Relaxed structures from a DFT study of SiCl2I2 adsorbed on Si-terminated PtSi(011) (axes b < a < c)

They can include metastable forms and reference structures, such as a clean host or a free molecule. Learned potentials proposed many of the starting structures, and made any amorphous part.

A slab (Cl2I2Pt48Si49), relaxed in rev-vdW-DF2 with the first 48 atoms held:
101
Lattice="13.2958 0 0 -5.9615 11.8844 0 0 0 27.5" pbc="T T F"
Si 6.135 1.099 6
Si 12.101 1.52 6
Si 1.321 4.07 6
Si 7.286 4.491 6
Si -3.494 7.041 6
Si 2.472 7.462 6
Si 4.988 10.012 6
Si -2.342 10.433 6
Pt 3.877 0.831 6.859
Pt 8.06 2.352 6.859
Pt -0.938 3.802 6.859
Pt 3.245 5.323 6.859
Pt 7.544 6.773 6.859
Pt -1.569 8.294 6.859
Pt 2.729 9.744 6.859
Pt 6.912 11.265 6.859
Pt 10.164 0.376 7.21
Pt 1.167 1.826 7.21
Pt 5.35 3.347 7.21
Pt 9.648 4.797 7.21
Pt 0.535 6.318 7.21
Pt 4.834 7.768 7.21
Pt -4.279 9.289 7.21
Pt 0.019 10.739 7.21
Si 7.906 0.108 8.069
Si 10.422 2.658 8.069
Si 3.091 3.079 8.069
Si 5.607 5.629 8.069
Si -1.723 6.051 8.069
Si 0.793 8.601 8.069
Si 6.758 9.022 8.069
Si -4.021 11.572 8.069
Si 4.608 0.151 9.099
Si 7.124 2.701 9.099
Si -0.206 3.122 9.099
Si 2.31 5.672 9.099
Si 8.275 6.093 9.099
Si -2.505 8.643 9.099
Si 3.461 9.065 9.099
Si 5.977 11.615 9.099
Pt 0.567 0.984 9.958
Pt 4.866 2.433 9.958
Pt 9.049 3.955 9.958
Pt 0.051 5.405 9.958
Pt 4.234 6.926 9.958
Pt 8.533 8.376 9.958
Pt -0.58 9.897 9.958
Pt 3.719 11.347 9.958
Pt 6.955 0.474 10.259
Pt 11.176 1.97 10.267
Pt 2.139 3.443 10.268
Pt 6.362 4.943 10.26
Pt -2.676 6.415 10.267
Pt 1.547 7.912 10.266
Pt 5.804 9.387 10.266
Pt -3.268 10.884 10.265
Si 2.847 1.299 11.118
Si 8.944 1.641 11.121
Si -1.971 4.273 11.124
Si 4.125 4.619 11.112
Si 6.511 7.245 11.121
Si -0.685 7.583 11.122
Si 1.699 10.213 11.122
Si 7.796 10.555 11.121
Si -0.443 1.227 12.289
Si 5.537 1.641 12.283
Si 8.049 4.198 12.285
Si 0.712 4.617 12.288
Si 3.229 7.17 12.291
Si 9.198 7.589 12.289
Si -1.584 10.137 12.293
Si 4.382 10.559 12.292
Pt 1.538 2.429 13.037
Pt 5.719 3.958 13.021
Pt 5.209 8.369 13.048
Pt -3.911 9.9 13.049
Pt 0.403 11.342 13.025
Pt 10.529 0.984 13.053
Pt 10.022 5.401 13.051
Pt 0.905 6.925 13.05
Pt 3.575 0.427 13.201
Pt 7.834 1.905 13.2
Pt -1.244 3.401 13.205
Pt 3.02 4.877 13.197
Pt 7.241 6.37 13.2
Pt -1.798 7.844 13.199
Pt 2.427 9.342 13.208
Pt 6.684 10.816 13.197
Si 3.807 2.724 14.123
Si 1.29 0.169 14.17
Si 9.771 3.144 14.173
Si -1.002 5.693 14.166
Si 4.963 6.109 14.172
Si 7.48 8.661 14.165
Si 0.147 9.075 14.172
Si 2.658 11.633 14.167
I -1.091 10.987 16.84
I 5.762 3.014 17.112
Cl 2.34 1.721 17.451
Si 4.28 1.227 17.92
Cl 4.436 1.082 19.957

A slab (Cl2I2Pt48Si49), relaxed in rev-vdW-DF2 with the first 48 atoms held:
101
Lattice="13.2958 0 0 -5.9615 11.8844 0 0 0 27.5" pbc="T T F"
Si 6.135 1.099 6
Si 12.101 1.52 6
Si 1.321 4.07 6
Si 7.286 4.491 6
Si -3.494 7.041 6
Si 2.472 7.462 6
Si 4.988 10.012 6
Si -2.342 10.433 6
Pt 3.877 0.831 6.859
Pt 8.06 2.352 6.859
Pt -0.938 3.802 6.859
Pt 3.245 5.323 6.859
Pt 7.544 6.773 6.859
Pt -1.569 8.294 6.859
Pt 2.729 9.744 6.859
Pt 6.912 11.265 6.859
Pt 10.164 0.376 7.21
Pt 1.167 1.826 7.21
Pt 5.35 3.347 7.21
Pt 9.648 4.797 7.21
Pt 0.535 6.318 7.21
Pt 4.834 7.768 7.21
Pt -4.279 9.289 7.21
Pt 0.019 10.739 7.21
Si 7.906 0.108 8.069
Si 10.422 2.658 8.069
Si 3.091 3.079 8.069
Si 5.607 5.629 8.069
Si -1.723 6.051 8.069
Si 0.793 8.601 8.069
Si 6.758 9.022 8.069
Si -4.021 11.572 8.069
Si 4.608 0.151 9.099
Si 7.124 2.701 9.099
Si -0.206 3.122 9.099
Si 2.31 5.672 9.099
Si 8.275 6.093 9.099
Si -2.505 8.643 9.099
Si 3.461 9.065 9.099
Si 5.977 11.615 9.099
Pt 0.567 0.984 9.958
Pt 4.866 2.433 9.958
Pt 9.049 3.955 9.958
Pt 0.051 5.405 9.958
Pt 4.234 6.926 9.958
Pt 8.533 8.376 9.958
Pt -0.58 9.897 9.958
Pt 3.719 11.347 9.958
Pt 6.951 0.474 10.265
Pt 11.175 1.97 10.268
Pt 2.138 3.444 10.268
Pt 6.361 4.942 10.266
Pt -2.675 6.415 10.266
Pt 1.547 7.915 10.258
Pt 5.807 9.387 10.261
Pt -3.267 10.884 10.267
Si 2.844 1.302 11.122
Si 8.943 1.64 11.12
Si -1.97 4.273 11.124
Si 4.128 4.612 11.121
Si 6.514 7.244 11.119
Si -0.688 7.586 11.116
Si 1.698 10.216 11.115
Si 7.797 10.554 11.12
Si -0.436 1.227 12.29
Si 5.531 1.645 12.29
Si 8.047 4.197 12.289
Si 0.716 4.612 12.292
Si 3.233 7.165 12.287
Si 9.201 7.586 12.292
Si -1.584 10.139 12.29
Si 4.386 10.558 12.287
Pt 10.535 0.982 13.049
Pt 5.722 3.954 13.044
Pt 0.904 6.925 13.012
Pt 5.217 8.369 13.034
Pt -3.91 9.896 13.048
Pt 0.396 11.342 13.048
Pt 1.543 2.428 13.053
Pt 10.026 5.397 13.054
Pt 3.575 0.429 13.201
Pt 7.834 1.902 13.199
Pt -1.238 3.4 13.202
Pt 3.02 4.87 13.201
Pt 7.245 6.372 13.201
Pt -1.793 7.843 13.2
Pt 2.427 9.34 13.19
Pt 6.688 10.814 13.2
Si 1.292 0.169 14.165
Si 3.814 2.719 14.17
Si 9.776 3.141 14.165
Si -1 5.697 14.182
Si 4.962 6.107 14.16
Si 7.483 8.661 14.171
Si 0.148 9.075 14.156
Si 2.663 11.633 14.158
I 4.423 8.966 16.931
I 1.022 6.804 17.141
Cl 1.129 10.458 17.522
Si 2.218 8.776 17.976
Cl 2.411 8.667 20.012

A slab (Cl2I2Pt48Si49), relaxed in rev-vdW-DF2 with the first 48 atoms held:
101
Lattice="13.2958 0 0 -5.9615 11.8844 0 0 0 27.5" pbc="T T F"
Si 6.135 1.099 6
Si 12.101 1.52 6
Si 1.321 4.07 6
Si 7.286 4.491 6
Si -3.494 7.041 6
Si 2.472 7.462 6
Si 4.988 10.012 6
Si -2.342 10.433 6
Pt 3.877 0.831 6.859
Pt 8.06 2.352 6.859
Pt -0.938 3.802 6.859
Pt 3.245 5.323 6.859
Pt 7.544 6.773 6.859
Pt -1.569 8.294 6.859
Pt 2.729 9.744 6.859
Pt 6.912 11.265 6.859
Pt 10.164 0.376 7.21
Pt 1.167 1.826 7.21
Pt 5.35 3.347 7.21
Pt 9.648 4.797 7.21
Pt 0.535 6.318 7.21
Pt 4.834 7.768 7.21
Pt -4.279 9.289 7.21
Pt 0.019 10.739 7.21
Si 7.906 0.108 8.069
Si 10.422 2.658 8.069
Si 3.091 3.079 8.069
Si 5.607 5.629 8.069
Si -1.723 6.051 8.069
Si 0.793 8.601 8.069
Si 6.758 9.022 8.069
Si -4.021 11.572 8.069
Si 4.608 0.151 9.099
Si 7.124 2.701 9.099
Si -0.206 3.122 9.099
Si 2.31 5.672 9.099
Si 8.275 6.093 9.099
Si -2.505 8.643 9.099
Si 3.461 9.065 9.099
Si 5.977 11.615 9.099
Pt 0.567 0.984 9.958
Pt 4.866 2.433 9.958
Pt 9.049 3.955 9.958
Pt 0.051 5.405 9.958
Pt 4.234 6.926 9.958
Pt 8.533 8.376 9.958
Pt -0.58 9.897 9.958
Pt 3.719 11.347 9.958
Pt 6.954 0.475 10.26
Pt 11.176 1.97 10.266
Pt 2.138 3.445 10.267
Pt 6.36 4.941 10.267
Pt -2.676 6.415 10.265
Pt 1.545 7.913 10.268
Pt 5.805 9.387 10.266
Pt -3.269 10.886 10.259
Si 2.844 1.302 11.121
Si 8.945 1.641 11.121
Si -1.969 4.273 11.121
Si 4.129 4.61 11.124
Si 6.512 7.244 11.122
Si -0.689 7.584 11.118
Si 1.705 10.215 11.112
Si 7.794 10.555 11.121
Si -0.435 1.223 12.292
Si 5.531 1.649 12.285
Si 8.047 4.197 12.289
Si 0.721 4.61 12.29
Si 3.234 7.163 12.288
Si 9.198 7.586 12.293
Si -1.59 10.141 12.284
Si 4.387 10.558 12.29
Pt 10.533 0.981 13.048
Pt 10.029 5.4 13.049
Pt 0.908 6.92 13.038
Pt 5.21 8.37 13.05
Pt -3.913 9.902 13.026
Pt 0.4 11.343 13.022
Pt 1.547 2.424 13.053
Pt 5.722 3.952 13.051
Pt 3.578 0.428 13.2
Pt 7.835 1.901 13.2
Pt -1.237 3.396 13.198
Pt 3.024 4.869 13.204
Pt 7.243 6.366 13.198
Pt -1.795 7.844 13.202
Pt 2.432 9.343 13.197
Pt 6.689 10.815 13.208
Si 0.154 9.08 14.124
Si 1.298 0.164 14.167
Si 3.817 2.716 14.173
Si 9.776 3.142 14.165
Si -1.001 5.685 14.171
Si 4.964 6.114 14.166
Si 7.471 8.657 14.17
Si 2.661 11.632 14.171
I -3.58 8.389 16.846
I -0.509 10.969 17.104
Cl -0.097 7.336 17.47
Si -1.422 8.841 17.926
Cl -1.626 8.929 19.962

A slab (Cl2I2Pt48Si49), relaxed in rev-vdW-DF2 with the first 48 atoms held:
101
Lattice="13.2958 0 0 -5.9615 11.8844 0 0 0 27.5" pbc="T T F"
Si 6.135 1.099 6
Si 12.101 1.52 6
Si 1.321 4.07 6
Si 7.286 4.491 6
Si -3.494 7.041 6
Si 2.472 7.462 6
Si 4.988 10.012 6
Si -2.342 10.433 6
Pt 3.877 0.831 6.859
Pt 8.06 2.352 6.859
Pt -0.938 3.802 6.859
Pt 3.245 5.323 6.859
Pt 7.544 6.773 6.859
Pt -1.569 8.294 6.859
Pt 2.729 9.744 6.859
Pt 6.912 11.265 6.859
Pt 10.164 0.376 7.21
Pt 1.167 1.826 7.21
Pt 5.35 3.347 7.21
Pt 9.648 4.797 7.21
Pt 0.535 6.318 7.21
Pt 4.834 7.768 7.21
Pt -4.279 9.289 7.21
Pt 0.019 10.739 7.21
Si 7.906 0.108 8.069
Si 10.422 2.658 8.069
Si 3.091 3.079 8.069
Si 5.607 5.629 8.069
Si -1.723 6.051 8.069
Si 0.793 8.601 8.069
Si 6.758 9.022 8.069
Si -4.021 11.572 8.069
Si 4.608 0.151 9.099
Si 7.124 2.701 9.099
Si -0.206 3.122 9.099
Si 2.31 5.672 9.099
Si 8.275 6.093 9.099
Si -2.505 8.643 9.099
Si 3.461 9.065 9.099
Si 5.977 11.615 9.099
Pt 0.567 0.984 9.958
Pt 4.866 2.433 9.958
Pt 9.049 3.955 9.958
Pt 0.051 5.405 9.958
Pt 4.234 6.926 9.958
Pt 8.533 8.376 9.958
Pt -0.58 9.897 9.958
Pt 3.719 11.347 9.958
Pt 6.955 0.475 10.257
Pt 11.176 1.969 10.266
Pt 2.139 3.444 10.266
Pt 6.361 4.943 10.261
Pt -2.676 6.415 10.268
Pt 1.546 7.913 10.266
Pt 5.805 9.387 10.267
Pt -3.268 10.883 10.268
Si 2.845 1.301 11.121
Si 8.944 1.642 11.115
Si -1.97 4.272 11.12
Si 4.128 4.613 11.119
Si 6.511 7.244 11.121
Si -0.685 7.582 11.124
Si 1.701 10.215 11.115
Si 7.797 10.553 11.123
Si -0.437 1.224 12.29
Si 5.528 1.646 12.287
Si 8.044 4.197 12.287
Si 0.717 4.618 12.289
Si 3.229 7.168 12.292
Si 9.2 7.588 12.29
Si -1.587 10.136 12.293
Si 4.385 10.557 12.29
Pt 10.534 0.982 13.048
Pt 1.542 2.43 13.044
Pt 5.715 3.958 13.035
Pt 10.024 5.4 13.048
Pt 5.21 8.37 13.048
Pt 0.396 11.341 13.011
Pt 0.902 6.925 13.054
Pt -3.91 9.896 13.053
Pt 3.573 0.427 13.201
Pt 7.834 1.901 13.19
Pt -1.238 3.398 13.198
Pt 3.02 4.876 13.201
Pt 7.242 6.37 13.2
Pt -1.794 7.845 13.202
Pt 2.426 9.341 13.199
Pt 6.688 10.815 13.201
Si 1.294 0.172 14.17
Si 3.807 2.716 14.159
Si 9.779 3.14 14.158
Si -1.002 5.69 14.165
Si 4.96 6.115 14.171
Si 7.48 8.659 14.165
Si 0.153 9.088 14.182
Si 2.656 11.628 14.154
I 6.608 3.454 16.934
I 0.265 11.328 17.149
Cl 9.438 1.196 17.505
Si 7.448 1.404 17.974
Cl 7.28 1.527 20.012

A slab (Cl2I2Pt48Si49), relaxed in rev-vdW-DF2 with the first 48 atoms held:
101
Lattice="13.2958 0 0 -5.9615 11.8844 0 0 0 27.5" pbc="T T F"
Si 6.135 1.099 6
Si 12.101 1.52 6
Si 1.321 4.07 6
Si 7.286 4.491 6
Si -3.494 7.041 6
Si 2.472 7.462 6
Si 4.988 10.012 6
Si -2.342 10.433 6
Pt 3.877 0.831 6.859
Pt 8.06 2.352 6.859
Pt -0.938 3.802 6.859
Pt 3.245 5.323 6.859
Pt 7.544 6.773 6.859
Pt -1.569 8.294 6.859
Pt 2.729 9.744 6.859
Pt 6.912 11.265 6.859
Pt 10.164 0.376 7.21
Pt 1.167 1.826 7.21
Pt 5.35 3.347 7.21
Pt 9.648 4.797 7.21
Pt 0.535 6.318 7.21
Pt 4.834 7.768 7.21
Pt -4.279 9.289 7.21
Pt 0.019 10.739 7.21
Si 7.906 0.108 8.069
Si 10.422 2.658 8.069
Si 3.091 3.079 8.069
Si 5.607 5.629 8.069
Si -1.723 6.051 8.069
Si 0.793 8.601 8.069
Si 6.758 9.022 8.069
Si -4.021 11.572 8.069
Si 4.608 0.151 9.099
Si 7.124 2.701 9.099
Si -0.206 3.122 9.099
Si 2.31 5.672 9.099
Si 8.275 6.093 9.099
Si -2.505 8.643 9.099
Si 3.461 9.065 9.099
Si 5.977 11.615 9.099
Pt 0.567 0.984 9.958
Pt 4.866 2.433 9.958
Pt 9.049 3.955 9.958
Pt 0.051 5.405 9.958
Pt 4.234 6.926 9.958
Pt 8.533 8.376 9.958
Pt -0.58 9.897 9.958
Pt 3.719 11.347 9.958
Pt 6.952 0.476 10.263
Pt 11.175 1.97 10.267
Pt 2.138 3.445 10.267
Pt 6.362 4.94 10.265
Pt -2.676 6.415 10.266
Pt 1.546 7.914 10.265
Pt 5.807 9.387 10.265
Pt -3.268 10.884 10.267
Si 2.843 1.302 11.123
Si 8.943 1.641 11.121
Si -1.971 4.273 11.122
Si 4.131 4.611 11.12
Si 6.511 7.243 11.121
Si -0.687 7.584 11.117
Si 1.703 10.217 11.109
Si 7.796 10.554 11.123
Si -0.438 1.227 12.289
Si 5.529 1.651 12.287
Si 8.044 4.198 12.291
Si 0.716 4.615 12.29
Si 3.234 7.164 12.289
Si 9.198 7.589 12.29
Si -1.593 10.143 12.286
Si 4.386 10.56 12.289
Pt 10.026 5.4 13.049
Pt 0.901 6.926 13.038
Pt 5.215 8.374 13.039
Pt 0.394 11.344 13.025
Pt 10.532 0.983 13.051
Pt 1.542 2.428 13.051
Pt 5.719 3.957 13.056
Pt -3.913 9.899 13.053
Pt 3.574 0.432 13.203
Pt 7.833 1.904 13.199
Pt -1.24 3.4 13.201
Pt 3.018 4.87 13.194
Pt 7.245 6.37 13.203
Pt -1.798 7.847 13.195
Pt 2.428 9.341 13.186
Pt 6.687 10.819 13.202
Si 0.146 9.091 14.141
Si 1.293 0.174 14.167
Si 3.813 2.724 14.168
Si 9.774 3.142 14.166
Si -1.001 5.694 14.166
Si 4.965 6.115 14.169
Si 7.475 8.661 14.166
Si 2.656 11.629 14.161
I 3.114 7.434 16.827
I 0.811 10.713 17.407
Cl -0.492 7.288 17.535
Si 1.187 8.365 18.032
Cl 1.457 8.241 20.06

A slab (Cl2I2Pt48Si49), relaxed in rev-vdW-DF2 with the first 48 atoms held:
101
Lattice="13.2958 0 0 -5.9615 11.8844 0 0 0 27.5" pbc="T T F"
Si 6.135 1.099 6
Si 12.101 1.52 6
Si 1.321 4.07 6
Si 7.286 4.491 6
Si -3.494 7.041 6
Si 2.472 7.462 6
Si 4.988 10.012 6
Si -2.342 10.433 6
Pt 3.877 0.831 6.859
Pt 8.06 2.352 6.859
Pt -0.938 3.802 6.859
Pt 3.245 5.323 6.859
Pt 7.544 6.773 6.859
Pt -1.569 8.294 6.859
Pt 2.729 9.744 6.859
Pt 6.912 11.265 6.859
Pt 10.164 0.376 7.21
Pt 1.167 1.826 7.21
Pt 5.35 3.347 7.21
Pt 9.648 4.797 7.21
Pt 0.535 6.318 7.21
Pt 4.834 7.768 7.21
Pt -4.279 9.289 7.21
Pt 0.019 10.739 7.21
Si 7.906 0.108 8.069
Si 10.422 2.658 8.069
Si 3.091 3.079 8.069
Si 5.607 5.629 8.069
Si -1.723 6.051 8.069
Si 0.793 8.601 8.069
Si 6.758 9.022 8.069
Si -4.021 11.572 8.069
Si 4.608 0.151 9.099
Si 7.124 2.701 9.099
Si -0.206 3.122 9.099
Si 2.31 5.672 9.099
Si 8.275 6.093 9.099
Si -2.505 8.643 9.099
Si 3.461 9.065 9.099
Si 5.977 11.615 9.099
Pt 0.567 0.984 9.958
Pt 4.866 2.433 9.958
Pt 9.049 3.955 9.958
Pt 0.051 5.405 9.958
Pt 4.234 6.926 9.958
Pt 8.533 8.376 9.958
Pt -0.58 9.897 9.958
Pt 3.719 11.347 9.958
Pt 6.945 0.475 10.274
Pt 11.175 1.969 10.264
Pt 2.135 3.438 10.261
Pt 6.367 4.931 10.271
Pt -2.676 6.409 10.261
Pt 1.543 7.909 10.261
Pt 5.796 9.378 10.287
Pt -3.263 10.879 10.27
Si 2.848 1.298 11.125
Si 8.934 1.654 11.109
Si -1.972 4.27 11.123
Si 4.129 4.601 11.082
Si 6.533 7.236 11.076
Si -0.687 7.58 11.128
Si 1.686 10.21 11.113
Si 7.793 10.569 11.107
Si -0.432 1.229 12.281
Si 5.534 1.629 12.29
Si 8.054 4.199 12.279
Si 0.702 4.618 12.282
Si 3.223 7.167 12.281
Si 9.234 7.576 12.274
Si -1.556 10.125 12.298
Si 4.405 10.535 12.274
Pt 10.524 0.974 13.024
Pt 1.543 2.434 13.03
Pt 5.725 3.932 13.082
Pt 10.028 5.401 13.057
Pt 0.921 6.916 13.053
Pt 5.196 8.345 13.136
Pt -3.901 9.886 13.052
Pt 0.41 11.333 13.089
Pt 3.58 0.407 13.2
Pt 7.838 1.933 13.21
Pt -1.245 3.389 13.201
Pt 3.029 4.849 13.163
Pt 7.255 6.384 13.182
Pt -1.777 7.835 13.221
Pt 2.434 9.345 13.21
Pt 6.687 10.832 13.198
Si 4.979 6.063 14.047
Si 7.502 8.682 14.046
Si 2.674 11.66 14.072
Si 1.3 0.188 14.168
Si 3.813 2.689 14.162
Si 9.776 3.152 14.176
Si -0.994 5.677 14.187
Si 0.152 9.073 14.187
Cl 4.615 6.151 16.181
Si 4.794 8.772 16.439
I 7.681 8.596 16.634
I 3.131 11.463 16.553
Cl 4.423 8.553 18.519
